Relaxed structures from a DFT study of interstitial Mg at the 30° Shockley partial in Si (Fd-3m)

They can include metastable forms and reference structures, such as a clean host or a free molecule. Learned potentials proposed many of the starting structures, and made any amorphous part.

The defect in the dipole's cell (MgSi576, charge +1, net moment 1 μB), relaxed in r2SCAN:
577
Lattice="20.5541 -18.8822 0.9265 19.5229 18.8822 -0.7957 0 0 15.3992" pbc="T T T"
Si 11.994 9.026 -0.318
Si 27.567 9.824 -0.266
Si 16.499 5.887 -0.152
Si 25.38 6.673 -0.18
Si 25.362 9.021 -0.186
Si 14.234 9.806 -0.201
Si 14.264 12.173 -0.177
Si 21.015 2.741 -0.05
Si 16.55 3.531 -0.087
Si 23.222 3.532 -0.077
Si 23.17 5.884 -0.128
Si 18.725 6.667 -0.125
Si 18.707 9.023 -0.138
Si 20.93 9.806 -0.135
Si 20.941 12.162 -0.104
Si 16.505 12.95 -0.112
Si 23.159 12.949 -0.131
Si 23.194 15.305 -0.064
Si 16.565 15.309 -0.035
Si 18.806 16.106 -0.013
Si 12.379 -0.411 0.14
Si 18.912 -0.399 0.079
Si 14.55 0.389 0.066
Si 21.116 0.387 0.057
Si 12.422 -2.779 0.266
Si 25.747 -2.751 0.25
Si 28.081 -6.668 0.401
Si 10.288 -6.035 0.435
Si 10.284 -3.726 0.436
Si 30.323 -3.471 0.447
Si 30.325 -5.871 0.508
Si 8.049 -6.726 0.555
Si 5.878 -2.773 0.672
Si 32.612 -2.737 0.833
Si 5.952 -0.393 0.85
Si 3.788 0.409 0.943
Si 39.556 -0.408 1.072
Si 37.367 0.402 1.126
Si 4.065 2.764 1.165
Si 6.334 3.529 1.244
Si 6.377 5.894 1.32
Si 32.924 -0.384 1.357
Si 33.123 3.612 1.439
Si 33.137 5.952 1.482
Si 8.627 6.646 1.519
Si 28.7 6.716 1.606
Si 28.689 9.056 1.629
Si 10.878 9.832 1.582
Si 9.185 -0.625 1.717
Si 10.949 2.693 1.68
Si 30.917 2.873 1.65
Si 13.136 5.878 1.681
Si 26.504 5.897 1.731
Si 15.358 9.028 1.738
Si 24.253 9.8 1.748
Si 24.346 2.745 1.846
Si 13.173 3.515 1.761
Si 26.544 3.542 1.779
Si 19.841 5.881 1.809
Si 15.367 6.666 1.758
Si 22.058 6.665 1.798
Si 22.038 9.017 1.787
Si 17.59 9.808 1.784
Si 24.254 12.149 1.775
Si 17.61 12.167 1.816
Si 19.839 12.952 1.831
Si 28.852 -0.384 1.921
Si 24.468 0.393 1.937
Si 17.678 2.743 1.861
Si 19.895 3.526 1.865
Si 19.89 15.309 1.905
Si 22.115 16.107 1.885
Si 15.595 -0.4 2.04
Si 22.265 -0.403 1.974
Si 11.246 0.367 2.037
Si 17.8 0.391 2.001
Si 17.968 -16.111 2.099
Si 20.194 -15.317 2.081
Si 20.175 -3.537 2.111
Si 15.725 -2.754 2.127
Si 22.392 -2.754 2.116
Si 20.242 -12.96 2.152
Si 15.826 -12.155 2.206
Si 22.472 -12.178 2.168
Si 15.823 -9.806 2.23
Si 22.487 -9.818 2.197
Si 18.039 -9.025 2.193
Si 24.721 -9.041 2.244
Si 18.015 -6.673 2.179
Si 24.708 -6.679 2.221
Si 13.571 -5.905 2.242
Si 20.232 -5.891 2.169
Si 13.527 -3.552 2.192
Si 26.899 -3.53 2.213
Si 11.388 -9.064 2.348
Si 26.942 -5.893 2.3
Si 9.169 -2.884 2.328
Si 29.128 -2.714 2.302
Si 30.927 0.617 2.298
Si 29.201 -9.854 2.402
Si 11.375 -6.726 2.371
Si 31.457 -6.669 2.471
Si 6.942 -5.956 2.499
Si 6.961 -3.618 2.547
Si 33.704 -5.914 2.666
Si 7.256 0.365 2.699
Si 33.761 -3.548 2.759
Si 36.025 -2.774 2.825
Si 2.719 -0.407 2.862
Si 0.53 0.4 2.917
Si 36.313 -0.422 3.051
Si 34.173 0.425 3.218
Si 7.478 2.705 3.152
Si 34.212 2.799 3.326
Si 32.03 6.72 3.425
Si 9.748 3.432 3.537
Si 29.793 3.716 3.54
Si 9.753 5.823 3.478
Si 29.791 6.026 3.54
Si 11.995 9.025 3.535
Si 11.989 6.645 3.58
Si 27.582 9.811 3.582
Si 14.317 2.735 3.727
Si 27.654 2.775 3.704
Si 16.494 5.883 3.7
Si 23.181 5.883 3.719
Si 18.72 6.665 3.726
Si 25.391 6.674 3.665
Si 18.706 9.022 3.711
Si 25.368 9.024 3.661
Si 14.232 9.811 3.652
Si 20.93 9.808 3.715
Si 14.257 12.18 3.68
Si 20.946 12.165 3.744
Si 16.499 12.952 3.744
Si 23.168 12.952 3.716
Si 27.705 0.409 3.824
Si 21.024 2.742 3.797
Si 16.542 3.525 3.765
Si 23.232 3.53 3.77
Si 16.555 15.312 3.826
Si 23.216 15.309 3.782
Si 18.794 16.106 3.845
Si 18.953 -0.397 3.917
Si 25.532 -0.4 3.899
Si 14.437 0.386 3.947
Si 21.156 0.389 3.895
Si 21.278 -16.114 3.999
Si 23.52 -15.321 4.023
Si 19.055 -2.75 4.025
Si 12.225 -0.429 4.046
Si 16.899 -15.301 4.051
Si 23.577 -12.962 4.097
Si 16.924 -12.947 4.114
Si 19.144 -12.166 4.087
Si 19.148 -9.811 4.115
Si 21.372 -9.031 4.118
Si 21.351 -6.675 4.102
Si 16.903 -5.891 4.105
Si 23.577 -5.898 4.13
Si 16.847 -3.539 4.051
Si 23.524 -3.542 4.062
Si 12.415 -2.775 4.122
Si 25.746 -2.747 4.101
Si 25.819 -12.188 4.162
Si 12.51 -9.831 4.244
Si 25.844 -9.821 4.183
Si 14.715 -9.027 4.165
Si 14.693 -6.678 4.155
Si 28.085 -9.042 4.299
Si 28.093 -6.662 4.251
Si 10.245 -5.915 4.292
Si 10.225 -3.554 4.3
Si 30.351 -3.458 4.29
Si 8.046 -6.725 4.406
Si 30.333 -5.846 4.351
Si 5.919 -2.792 4.514
Si 6.132 -0.43 4.638
Si 32.633 -2.737 4.668
Si 3.924 0.391 4.748
Si 30.941 0.614 4.761
Si 39.504 -0.409 4.964
Si 37.314 0.399 5.035
Si 4.084 2.755 5.005
Si 32.988 -0.41 5.059
Si 6.347 3.519 5.078
Si 6.386 5.887 5.161
Si 33.133 3.627 5.268
Si 33.142 5.963 5.33
Si 30.934 2.875 5.376
Si 8.632 6.645 5.364
Si 10.875 9.839 5.431
Si 10.922 2.679 5.545
Si 13.127 5.867 5.535
Si 28.696 6.724 5.501
Si 28.688 9.061 5.502
Si 13.158 3.5 5.616
Si 26.538 3.549 5.63
Si 26.499 5.902 5.587
Si 15.361 6.659 5.609
Si 22.06 6.665 5.642
Si 15.357 9.023 5.587
Si 22.037 9.017 5.634
Si 17.59 9.804 5.633
Si 24.252 9.799 5.595
Si 24.25 12.147 5.628
Si 28.983 -0.366 5.683
Si 17.682 2.745 5.706
Si 24.342 2.746 5.703
Si 19.897 3.528 5.71
Si 19.843 5.882 5.655
Si 17.613 12.163 5.663
Si 19.843 12.951 5.678
Si 19.898 15.308 5.749
Si 22.125 16.107 5.727
Si 15.63 -0.401 5.845
Si 22.248 -0.402 5.847
Si 17.825 0.392 5.821
Si 24.446 0.393 5.821
Si 20.189 -15.316 5.939
Si 17.961 -16.113 5.962
Si 20.239 -12.958 6.006
Si 22.469 -12.173 6.022
Si 22.488 -9.813 6.047
Si 18.041 -9.023 6.044
Si 18.014 -6.671 6.033
Si 20.231 -5.89 6.021
Si 13.533 -3.556 6.04
Si 20.174 -3.536 5.962
Si 15.73 -2.754 5.968
Si 22.391 -2.754 5.967
Si 11.089 0.348 5.987
Si 15.83 -12.149 6.053
Si 15.825 -9.802 6.081
Si 24.722 -9.035 6.095
Si 24.714 -6.671 6.07
Si 13.576 -5.908 6.085
Si 26.949 -5.882 6.145
Si 26.916 -3.514 6.06
Si 29.152 -2.696 6.133
Si 11.388 -9.066 6.174
Si 11.379 -6.73 6.172
Si 29.202 -9.854 6.251
Si 31.448 -6.66 6.319
Si 9.144 -2.874 6.306
Si 6.937 -5.959 6.354
Si 6.944 -3.622 6.426
Si 33.693 -5.902 6.524
Si 33.738 -3.535 6.61
Si 35.998 -2.766 6.683
Si 2.78 -0.406 6.662
Si 0.587 0.399 6.731
Si 7.091 0.394 6.652
Si 36.162 -0.403 6.94
Si 9.142 -0.622 6.962
Si 7.449 2.723 7.022
Si 33.959 0.425 7.061
Si 34.164 2.787 7.172
Si 9.746 5.829 7.332
Si 32.03 6.724 7.275
Si 9.733 3.441 7.393
Si 29.844 3.559 7.374
Si 29.83 5.917 7.383
Si 11.984 6.648 7.429
Si 11.993 9.028 7.382
Si 27.567 9.825 7.432
Si 27.657 2.771 7.547
Si 16.5 5.887 7.548
Si 25.378 6.677 7.514
Si 25.361 9.024 7.51
Si 14.233 9.808 7.499
Si 14.26 12.176 7.523
Si 27.837 0.424 7.614
Si 14.331 2.735 7.574
Si 21.015 2.741 7.647
Si 16.55 3.531 7.613
Si 23.222 3.533 7.619
Si 23.171 5.885 7.569
Si 18.725 6.667 7.575
Si 18.708 9.023 7.561
Si 20.931 9.806 7.565
Si 20.941 12.162 7.596
Si 23.16 12.948 7.568
Si 16.502 12.951 7.588
Si 23.195 15.304 7.636
Si 25.628 -0.397 7.722
Si 16.561 15.311 7.664
Si 18.802 16.106 7.688
Si 21.292 -16.115 7.844
Si 12.379 -0.411 7.839
Si 18.912 -0.398 7.776
Si 14.551 0.388 7.766
Si 21.116 0.388 7.751
Si 16.866 -15.314 7.903
Si 23.532 -15.323 7.864
Si 23.583 -12.964 7.941
Si 19.134 -12.172 7.938
Si 16.839 -3.537 7.903
Si 23.529 -3.537 7.909
Si 19.047 -2.751 7.875
Si 25.754 -2.746 7.946
Si 16.912 -12.956 7.965
Si 25.825 -12.194 8.006
Si 19.147 -9.815 7.965
Si 25.845 -9.825 8.03
Si 14.709 -9.03 8.016
Si 21.371 -9.032 7.969
Si 14.683 -6.681 8.008
Si 21.354 -6.675 7.951
Si 16.893 -5.89 7.956
Si 23.581 -5.894 7.978
Si 12.422 -2.779 7.965
Si 12.494 -9.813 8.096
Si 28.084 -9.043 8.148
Si 28.087 -6.662 8.101
Si 10.289 -6.035 8.135
Si 10.284 -3.727 8.136
Si 30.329 -3.447 8.143
Si 30.322 -5.839 8.204
Si 8.049 -6.726 8.254
Si 5.879 -2.774 8.372
Si 32.598 -2.722 8.531
Si 5.954 -0.393 8.551
Si 3.79 0.409 8.644
Si 39.549 -0.408 8.775
Si 37.356 0.399 8.831
Si 4.066 2.764 8.865
Si 6.334 3.529 8.944
Si 32.825 -0.383 8.987
Si 6.377 5.894 9.019
Si 33.117 3.614 9.135
Si 33.136 5.953 9.18
Si 8.627 6.646 9.218
Si 30.906 2.888 9.341
Si 28.698 6.723 9.305
Si 28.688 9.06 9.33
Si 10.875 9.838 9.28
Si 9.186 -0.625 9.417
Si 10.95 2.693 9.38
Si 13.136 5.878 9.38
Si 26.5 5.91 9.427
Si 15.358 9.028 9.437
Si 24.253 9.8 9.447
Si 24.342 2.748 9.544
Si 13.173 3.515 9.461
Si 26.534 3.56 9.467
Si 19.842 5.881 9.508
Si 15.367 6.666 9.458
Si 22.059 6.665 9.496
Si 22.038 9.017 9.486
Si 17.59 9.808 9.483
Si 24.255 12.148 9.475
Si 17.609 12.167 9.514
Si 19.838 12.952 9.53
Si 28.828 -0.381 9.612
Si 24.464 0.394 9.623
Si 17.678 2.743 9.56
Si 19.895 3.527 9.563
Si 19.889 15.309 9.604
Si 22.114 16.106 9.585
Si 15.596 -0.4 9.739
Si 22.262 -0.401 9.668
Si 11.246 0.367 9.736
Si 17.801 0.391 9.699
Si 17.966 -16.115 9.8
Si 20.192 -15.319 9.781
Si 20.174 -3.536 9.809
Si 15.725 -2.754 9.826
Si 22.39 -2.753 9.811
Si 20.241 -12.961 9.852
Si 15.824 -12.154 9.905
Si 22.471 -12.178 9.868
Si 15.823 -9.805 9.93
Si 22.486 -9.819 9.896
Si 18.039 -9.025 9.892
Si 24.719 -9.041 9.943
Si 18.015 -6.672 9.878
Si 24.707 -6.679 9.92
Si 13.571 -5.904 9.942
Si 20.232 -5.89 9.867
Si 13.527 -3.552 9.891
Si 26.897 -3.529 9.913
Si 30.887 0.622 9.909
Si 11.388 -9.062 10.049
Si 26.938 -5.892 9.998
Si 9.17 -2.885 10.028
Si 29.12 -2.705 9.996
Si 29.2 -9.853 10.101
Si 11.376 -6.724 10.072
Si 31.45 -6.661 10.163
Si 6.943 -5.957 10.2
Si 6.962 -3.619 10.247
Si 33.698 -5.908 10.365
Si 33.743 -3.542 10.44
Si 7.257 0.364 10.399
Si 36.011 -2.775 10.523
Si 2.719 -0.408 10.561
Si 0.529 0.399 10.614
Si 36.277 -0.42 10.75
Si 34.111 0.392 10.842
Si 7.478 2.705 10.852
Si 34.199 2.771 11.012
Si 32.029 6.719 11.124
Si 9.748 3.432 11.236
Si 29.789 3.725 11.232
Si 9.753 5.823 11.177
Si 29.788 6.032 11.24
Si 11.994 9.027 11.231
Si 11.988 6.646 11.277
Si 27.582 9.811 11.284
Si 14.317 2.735 11.427
Si 27.64 2.805 11.393
Si 16.494 5.883 11.399
Si 23.18 5.884 11.419
Si 18.72 6.665 11.425
Si 25.39 6.677 11.366
Si 18.707 9.022 11.41
Si 25.368 9.027 11.362
Si 14.232 9.81 11.35
Si 20.931 9.807 11.414
Si 14.256 12.179 11.375
Si 20.946 12.164 11.443
Si 16.498 12.951 11.442
Si 23.168 12.95 11.416
Si 27.647 0.448 11.455
Si 21.023 2.742 11.497
Si 16.543 3.525 11.465
Si 23.23 3.531 11.469
Si 16.55 15.309 11.519
Si 23.216 15.308 11.481
Si 18.79 16.105 11.542
Si 18.953 -0.396 11.616
Si 25.499 -0.4 11.597
Si 14.438 0.386 11.647
Si 21.156 0.39 11.593
Si 21.277 -16.115 11.698
Si 16.885 -15.312 11.747
Si 23.52 -15.322 11.723
Si 19.055 -2.75 11.724
Si 12.226 -0.429 11.746
Si 16.918 -12.955 11.812
Si 23.576 -12.963 11.796
Si 19.138 -12.171 11.786
Si 19.145 -9.815 11.814
Si 21.369 -9.034 11.818
Si 21.348 -6.677 11.801
Si 16.903 -5.891 11.804
Si 23.574 -5.899 11.828
Si 16.847 -3.539 11.751
Si 23.516 -3.542 11.759
Si 12.415 -2.775 11.822
Si 25.734 -2.745 11.794
Si 25.819 -12.189 11.861
Si 12.51 -9.831 11.945
Si 25.843 -9.822 11.882
Si 14.714 -9.027 11.864
Si 14.693 -6.678 11.855
Si 28.089 -6.663 11.949
Si 28.083 -9.043 11.998
Si 10.245 -5.914 11.993
Si 10.225 -3.553 12
Si 30.34 -3.458 11.98
Si 8.046 -6.725 12.108
Si 30.327 -5.847 12.051
Si 5.919 -2.793 12.214
Si 6.132 -0.431 12.337
Si 32.621 -2.744 12.368
Si 3.925 0.391 12.447
Si 30.898 0.619 12.368
Si 32.956 -0.411 12.749
Si 39.498 -0.409 12.659
Si 37.307 0.399 12.721
Si 4.084 2.755 12.704
Si 6.347 3.518 12.777
Si 6.386 5.887 12.86
Si 33.129 3.609 12.957
Si 33.138 5.949 13.026
Si 30.923 2.865 13.065
Si 8.632 6.643 13.063
Si 10.875 9.835 13.129
Si 10.922 2.68 13.245
Si 13.127 5.867 13.233
Si 28.697 6.721 13.205
Si 28.689 9.058 13.205
Si 28.888 -0.365 13.318
Si 13.158 3.5 13.315
Si 26.533 3.554 13.331
Si 26.497 5.905 13.29
Si 15.361 6.659 13.308
Si 22.06 6.664 13.343
Si 15.357 9.022 13.285
Si 22.037 9.016 13.334
Si 17.59 9.803 13.333
Si 24.252 9.798 13.298
Si 24.25 12.146 13.329
Si 17.683 2.745 13.406
Si 24.338 2.748 13.404
Si 19.898 3.528 13.411
Si 19.844 5.882 13.355
Si 17.613 12.163 13.361
Si 19.843 12.951 13.377
Si 19.897 15.308 13.446
Si 22.124 16.107 13.425
Si 15.631 -0.401 13.545
Si 22.241 -0.403 13.55
Si 17.826 0.393 13.521
Si 24.435 0.395 13.524
Si 20.185 -15.317 13.637
Si 17.957 -16.114 13.657
Si 20.237 -12.96 13.704
Si 22.467 -12.174 13.721
Si 22.486 -9.815 13.746
Si 18.038 -9.026 13.744
Si 18.012 -6.673 13.732
Si 20.229 -5.892 13.72
Si 13.533 -3.556 13.74
Si 20.171 -3.538 13.662
Si 15.73 -2.754 13.668
Si 22.387 -2.755 13.667
Si 11.089 0.348 13.687
Si 15.826 -12.155 13.751
Si 15.822 -9.806 13.78
Si 24.72 -9.037 13.794
Si 24.71 -6.674 13.769
Si 13.576 -5.908 13.785
Si 26.945 -5.89 13.845
Si 26.89 -3.523 13.757
Si 29.131 -2.712 13.821
Si 29.202 -9.856 13.949
Si 11.388 -9.067 13.874
Si 11.379 -6.73 13.872
Si 31.45 -6.665 14.014
Si 9.143 -2.874 14.006
Si 6.936 -5.959 14.054
Si 6.943 -3.622 14.126
Si 33.695 -5.909 14.223
Si 33.74 -3.541 14.301
Si 36.001 -2.772 14.381
Si 2.779 -0.406 14.358
Si 0.586 0.399 14.425
Si 7.091 0.394 14.352
Si 36.177 -0.411 14.634
Si 9.141 -0.622 14.661
Si 7.449 2.723 14.722
Si 33.974 0.422 14.758
Si 34.161 2.788 14.871
Mg 30.918 -0.62 15.026
Si 9.746 5.829 15.031
Si 32.031 6.717 14.973
Si 9.733 3.441 15.093
Si 29.849 3.539 15.077
Si 29.833 5.905 15.085
Si 11.985 6.647 15.129
Si 27.656 2.767 15.245
Si 27.816 0.418 15.315
Si 14.33 2.735 15.273
Si 25.608 -0.405 15.427
Si 21.291 -16.115 15.541
Si 16.867 -15.315 15.601
Si 23.531 -15.324 15.563
Si 23.582 -12.965 15.639
Si 19.134 -12.173 15.637
Si 16.839 -3.538 15.603
Si 23.523 -3.54 15.61
Si 19.047 -2.751 15.576
Si 16.91 -12.957 15.664
Si 25.824 -12.196 15.705
Si 19.145 -9.816 15.664
Si 25.844 -9.827 15.729
Si 14.708 -9.032 15.715
Si 21.37 -9.033 15.668
Si 14.682 -6.682 15.708
Si 21.352 -6.676 15.651
Si 16.893 -5.891 15.656
Si 23.579 -5.897 15.679
Si 12.494 -9.818 15.795
Si 28.083 -9.047 15.847
